Relaxed structures from a DFT study of Cl2 adsorbed on α-cristobalite SiO2(101) with 4.9 single silanols per nm²

They can include metastable forms and reference structures, such as a clean host or a free molecule. Learned potentials proposed many of the starting structures, and made any amorphous part.

A slab (Cl2H16O64Si32), relaxed in r2SCAN+rVV10 with the first 40 atoms held:
114
Lattice="12.8567 0 0 -2.0524 12.6918 0 0 0 25" pbc="T T F"
H 7.08 2.814 5
H 3.353 5.987 5
H -0.375 9.16 5
H 8.755 12.333 5
H 1.73 0.184 5.474
H 10.859 3.357 5.474
H 7.132 6.53 5.474
H 3.405 9.703 5.474
O 5.86 1.102 6.332
O 2.133 4.275 6.332
O 11.262 7.448 6.332
O 7.535 10.621 6.332
Si 6.589 2.542 6.355
Si 2.862 5.715 6.355
Si -0.866 8.888 6.355
Si 8.264 12.061 6.355
Si 2.254 0.294 6.843
O 9.267 0.518 6.773
Si 11.383 3.467 6.843
O 5.539 3.691 6.773
Si 7.656 6.64 6.843
O 1.812 6.864 6.773
Si 3.929 9.813 6.843
O 10.941 10.037 6.773
O 0 2.816 6.898
O 9.129 5.989 6.898
O 5.402 9.162 6.898
O 1.675 12.335 6.898
Si 5.232 0.017 7.345
O 2.383 1.84 7.29
Si 1.505 3.19 7.345
O 11.512 5.013 7.29
Si 10.634 6.363 7.345
O 7.785 8.186 7.29
Si 6.907 9.536 7.345
O 4.058 11.358 7.29
O 7.806 2.577 7.414
O 4.078 5.75 7.414
O 0.351 8.923 7.414
O 9.48 12.096 7.414
Si 9.108 1.72 7.851
O 10.408 2.677 7.862
Si 5.378 4.891 7.851
O 6.678 5.849 7.864
Si 1.651 8.064 7.854
O 2.952 9.021 7.865
Si 10.775 11.237 7.85
O -0.774 12.187 7.865
O 5.259 0.637 8.834
O 1.532 3.834 8.823
O 10.667 7.015 8.818
O 6.902 10.18 8.825
O 5.192 4.3 9.343
O 10.538 10.665 9.342
O 8.937 1.152 9.352
O 1.466 7.491 9.355
O 0.117 2.146 10.244
O 9.188 5.36 10.212
Si 4.606 0.417 10.29
Si 0.873 3.579 10.268
Si 9.986 6.768 10.253
O 5.458 8.556 10.292
Si 6.253 9.97 10.285
O 1.735 11.71 10.29
O 3.601 1.643 10.603
O -0.16 4.773 10.607
O 8.972 7.977 10.586
O 5.252 11.184 10.638
Si 9.422 1.387 10.881
Si 5.677 4.527 10.873
Si 1.926 7.696 10.895
Si 11.045 10.847 10.867
O -0.343 10.199 11.027
O 10.888 0.766 11.135
O 7.149 3.921 11.125
O 9.55 2.958 11.235
O 5.792 6.102 11.207
O 3.401 7.094 11.152
O 2.025 9.262 11.282
O -1.663 12.406 11.264
O 5.756 0.43 11.422
Si 12.441 1.11 11.38
O 2.035 3.618 11.394
Si 8.693 4.318 11.356
O 11.143 6.769 11.385
Si 4.951 7.464 11.376
O 7.439 9.975 11.382
Si 1.176 10.633 11.358
Si 3.361 2.761 11.75
Si -0.396 5.903 11.746
Si 8.736 9.087 11.744
O 8.36 0.643 11.835
O 4.627 3.764 11.839
O 0.875 6.901 11.835
O 10.021 10.066 11.847
Si 5.061 12.311 11.798
O -0.176 1.788 12.843
O 8.912 5.015 12.814
O 1.347 11.356 12.808
O 5.163 8.06 12.882
O 8.365 8.345 13.146
H 0.734 1.755 13.17
O 3.013 2.041 13.169
H 9.811 4.963 13.168
O -0.752 5.191 13.167
H 6.067 8.231 13.184
H -0.362 4.329 13.344
H 8.69 7.446 13.273
O 4.968 11.664 13.274
H 3.473 1.218 13.368
H 4.302 10.99 13.443
H 1.184 10.827 13.599
Cl 3.211 8.751 14.355
Cl 1.561 9.306 15.376

A slab (Cl2H16O64Si32), relaxed in r2SCAN+rVV10 with the first 40 atoms held:
114
Lattice="12.8567 0 0 -2.0524 12.6918 0 0 0 25" pbc="T T F"
H 7.08 2.814 5
H 3.353 5.987 5
H -0.375 9.16 5
H 8.755 12.333 5
H 1.73 0.184 5.474
H 10.859 3.357 5.474
H 7.132 6.53 5.474
H 3.405 9.703 5.474
O 5.86 1.102 6.332
O 2.133 4.275 6.332
O 11.262 7.448 6.332
O 7.535 10.621 6.332
Si 6.589 2.542 6.355
Si 2.862 5.715 6.355
Si -0.866 8.888 6.355
Si 8.264 12.061 6.355
Si 2.254 0.294 6.843
O 9.267 0.518 6.773
Si 11.383 3.467 6.843
O 5.539 3.691 6.773
Si 7.656 6.64 6.843
O 1.812 6.864 6.773
Si 3.929 9.813 6.843
O 10.941 10.037 6.773
O 0 2.816 6.898
O 9.129 5.989 6.898
O 5.402 9.162 6.898
O 1.675 12.335 6.898
Si 5.232 0.017 7.345
O 2.383 1.84 7.29
Si 1.505 3.19 7.345
O 11.512 5.013 7.29
Si 10.634 6.363 7.345
O 7.785 8.186 7.29
Si 6.907 9.536 7.345
O 4.058 11.358 7.29
O 7.806 2.577 7.414
O 4.078 5.75 7.414
O 0.351 8.923 7.414
O 9.48 12.096 7.414
Si 9.106 1.718 7.852
O 10.407 2.675 7.863
Si 5.377 4.892 7.853
O 6.679 5.847 7.863
Si 1.651 8.065 7.852
O 2.953 9.021 7.863
Si 10.78 11.238 7.852
O -0.776 12.195 7.863
O 5.25 0.663 8.822
O 1.517 3.834 8.824
O 10.652 7.007 8.822
O 6.92 10.179 8.824
O 8.92 1.133 9.347
O 10.593 10.659 9.349
O 5.183 4.318 9.351
O 1.466 7.492 9.351
O 9.159 5.381 10.243
O 1.718 11.717 10.241
Si 4.566 0.436 10.259
O 0.045 2.203 10.257
Si 0.84 3.615 10.267
Si 9.965 6.785 10.261
O 5.449 8.542 10.253
Si 6.242 9.955 10.266
O 3.556 1.654 10.581
O -0.166 4.833 10.596
O 8.963 8.01 10.579
O 5.234 11.174 10.593
Si 9.38 1.372 10.883
Si 5.65 4.54 10.887
Si 1.929 7.722 10.888
Si 11.057 10.884 10.885
O 7.118 3.93 11.143
O 10.85 0.763 11.151
O 9.499 2.947 11.208
O 5.768 6.109 11.246
O 3.395 7.111 11.158
O 2.05 9.292 11.243
O -0.33 10.28 11.153
O -1.679 12.457 11.233
O 5.721 0.457 11.392
Si 12.398 1.137 11.373
O 1.999 3.631 11.396
Si 8.665 4.317 11.371
O 11.122 6.803 11.393
Si 4.944 7.489 11.386
O 7.401 9.978 11.396
Si 1.217 10.666 11.378
Si 3.322 2.765 11.739
Si -0.405 5.953 11.746
Si 8.727 9.117 11.74
Si 4.998 12.294 11.743
O 8.317 0.602 11.829
O 4.591 3.762 11.835
O 0.863 6.954 11.832
O 9.995 10.117 11.835
O 8.902 4.981 12.838
O 1.455 11.344 12.841
O -0.212 1.787 12.854
O 5.184 8.154 12.853
O 2.965 2.028 13.148
H 0.697 1.746 13.185
H 9.782 4.859 13.219
O -0.751 5.244 13.169
H 6.09 8.11 13.187
O 8.379 8.383 13.151
H 2.361 11.299 13.177
O 4.644 11.576 13.161
H 3.373 1.173 13.321
H 8.801 7.537 13.336
H -0.281 4.441 13.409
H 5.078 10.742 13.368
Cl 10.336 2.02 14.331
Cl 8.502 2.193 15.11

A slab (Cl2H16O64Si32), relaxed in r2SCAN+rVV10 with the first 40 atoms held:
114
Lattice="12.8567 0 0 -2.0524 12.6918 0 0 0 25" pbc="T T F"
H 7.08 2.814 5
H 3.353 5.987 5
H -0.375 9.16 5
H 8.755 12.333 5
H 1.73 0.184 5.474
H 10.859 3.357 5.474
H 7.132 6.53 5.474
H 3.405 9.703 5.474
O 5.86 1.102 6.332
O 2.133 4.275 6.332
O 11.262 7.448 6.332
O 7.535 10.621 6.332
Si 6.589 2.542 6.355
Si 2.862 5.715 6.355
Si -0.866 8.888 6.355
Si 8.264 12.061 6.355
Si 2.254 0.294 6.843
O 9.267 0.518 6.773
Si 11.383 3.467 6.843
O 5.539 3.691 6.773
Si 7.656 6.64 6.843
O 1.812 6.864 6.773
Si 3.929 9.813 6.843
O 10.941 10.037 6.773
O 0 2.816 6.898
O 9.129 5.989 6.898
O 5.402 9.162 6.898
O 1.675 12.335 6.898
Si 5.232 0.017 7.345
O 2.383 1.84 7.29
Si 1.505 3.19 7.345
O 11.512 5.013 7.29
Si 10.634 6.363 7.345
O 7.785 8.186 7.29
Si 6.907 9.536 7.345
O 4.058 11.358 7.29
O 7.806 2.577 7.414
O 4.078 5.75 7.414
O 0.351 8.923 7.414
O 9.48 12.096 7.414
Si 10.781 11.239 7.849
Si 9.106 1.719 7.853
O 10.407 2.674 7.864
Si 5.376 4.892 7.855
O 6.68 5.846 7.864
Si 1.648 8.065 7.852
O 2.954 9.017 7.865
O -0.773 12.194 7.863
O 5.269 0.651 8.827
O 1.54 3.837 8.82
O 10.637 7.001 8.828
O 6.923 10.164 8.83
O 10.595 10.669 9.347
O 8.925 1.139 9.352
O 5.175 4.323 9.354
O 1.428 7.503 9.35
O 0.091 2.158 10.216
O 1.798 11.636 10.228
Si 4.612 0.374 10.268
Si 0.875 3.575 10.26
O 9.215 5.337 10.273
Si 10 6.753 10.288
O 5.481 8.497 10.277
Si 6.278 9.907 10.282
O 3.578 1.563 10.615
O -0.144 4.774 10.606
O 5.254 11.111 10.63
O 8.984 7.955 10.656
Si 9.421 1.353 10.881
Si 5.663 4.499 10.891
Si 1.94 7.666 10.877
Si -1.756 10.883 10.87
O 3.41 7.03 11.041
O 10.892 0.737 11.117
O 7.138 3.882 11.089
O -0.291 10.249 11.091
O -1.624 12.446 11.25
O 9.528 2.915 11.259
O 5.773 6.056 11.31
O 2.082 9.225 11.3
O 5.77 0.385 11.399
Si 12.436 1.123 11.36
O 2.039 3.575 11.383
Si 8.672 4.281 11.384
O 11.182 6.77 11.388
Si 4.937 7.432 11.379
O 7.448 9.924 11.393
Si 1.252 10.61 11.364
Si 3.349 2.7 11.749
O 8.377 0.565 11.839
O 4.627 3.687 11.834
Si -0.371 5.893 11.759
O 0.908 6.882 11.843
Si 8.797 9.114 11.772
O 10.052 10.122 11.831
Si 5.063 12.253 11.761
O -0.206 1.818 12.82
O 1.441 11.319 12.823
O 8.801 4.926 12.866
O 5.167 8.031 12.871
H 4.974 8.958 13.046
H 0.695 1.777 13.171
O 2.992 1.982 13.167
H 9.69 5.071 13.211
O -0.712 5.171 13.174
H 2.305 11.209 13.238
O 4.804 11.502 13.186
H 3.323 1.086 13.299
H -0.412 4.263 13.296
O 8.668 8.487 13.273
H 7.983 7.823 13.412
H 5.34 11.768 13.944
Cl 7.794 10.49 14.665
Cl 6.989 12.107 15.572

A slab (Cl2H16O64Si32), relaxed in r2SCAN+rVV10 with the first 40 atoms held:
114
Lattice="12.8567 0 0 -2.0524 12.6918 0 0 0 25" pbc="T T F"
H 7.08 2.814 5
H 3.353 5.987 5
H -0.375 9.16 5
H 8.755 12.333 5
H 1.73 0.184 5.474
H 10.859 3.357 5.474
H 7.132 6.53 5.474
H 3.405 9.703 5.474
O 5.86 1.102 6.332
O 2.133 4.275 6.332
O 11.262 7.448 6.332
O 7.535 10.621 6.332
Si 6.589 2.542 6.355
Si 2.862 5.715 6.355
Si -0.866 8.888 6.355
Si 8.264 12.061 6.355
Si 2.254 0.294 6.843
O 9.267 0.518 6.773
Si 11.383 3.467 6.843
O 5.539 3.691 6.773
Si 7.656 6.64 6.843
O 1.812 6.864 6.773
Si 3.929 9.813 6.843
O 10.941 10.037 6.773
O 0 2.816 6.898
O 9.129 5.989 6.898
O 5.402 9.162 6.898
O 1.675 12.335 6.898
Si 5.232 0.017 7.345
O 2.383 1.84 7.29
Si 1.505 3.19 7.345
O 11.512 5.013 7.29
Si 10.634 6.363 7.345
O 7.785 8.186 7.29
Si 6.907 9.536 7.345
O 4.058 11.358 7.29
O 7.806 2.577 7.414
O 4.078 5.75 7.414
O 0.351 8.923 7.414
O 9.48 12.096 7.414
Si 9.106 1.719 7.853
O 10.407 2.675 7.863
Si 5.378 4.891 7.852
O 6.679 5.849 7.863
Si 1.651 8.064 7.852
O 2.952 9.021 7.863
Si 10.779 11.237 7.853
O -0.775 12.193 7.863
O 5.25 0.658 8.824
O 1.517 3.833 8.824
O 10.652 7.008 8.822
O 6.919 10.179 8.825
O 5.191 4.312 9.349
O 1.464 7.478 9.345
O 8.921 1.147 9.352
O 10.585 10.663 9.351
O 9.173 5.368 10.24
O 1.706 11.724 10.248
Si 4.564 0.436 10.263
O 0.051 2.191 10.254
Si 0.84 3.606 10.267
Si 9.969 6.779 10.26
O 5.449 8.547 10.26
Si 6.243 9.959 10.269
O 3.562 1.661 10.581
O -0.17 4.822 10.596
O 8.958 7.996 10.582
O 5.238 11.178 10.599
Si 9.385 1.375 10.889
Si 5.657 4.536 10.885
Si 1.927 7.714 10.881
Si 11.053 10.882 10.888
O 3.397 7.103 11.145
O -0.335 10.271 11.141
O 10.852 0.763 11.158
O 9.507 2.945 11.246
O 7.126 3.93 11.151
O 5.778 6.108 11.233
O 2.047 9.288 11.21
O -1.685 12.45 11.249
O 5.721 0.455 11.395
Si 12.401 1.139 11.387
O 2.001 3.631 11.396
Si 8.672 4.319 11.378
O 11.123 6.799 11.393
Si 4.943 7.479 11.373
O 7.403 9.975 11.398
Si 1.211 10.657 11.373
Si 3.326 2.769 11.741
Si -0.404 5.945 11.744
Si 8.726 9.108 11.74
Si 4.999 12.299 11.748
O 8.32 0.607 11.834
O 4.595 3.769 11.835
O 0.864 6.944 11.827
O 9.995 10.104 11.836
O 8.907 4.998 12.841
O 1.446 11.316 12.843
O -0.217 1.805 12.854
O 5.182 8.126 12.856
H 0.691 1.763 13.187
O 2.977 2.037 13.153
H 9.812 4.949 13.18
O -0.756 5.231 13.165
H 6.09 8.088 13.19
O 8.37 8.372 13.15
H 2.324 11.193 13.226
O 4.653 11.592 13.173
H 3.4 1.193 13.341
H 8.772 7.513 13.321
H -0.316 4.402 13.376
H 5.144 10.806 13.426
Cl 2.857 8.295 14.332
Cl 1.01 8.409 15.093
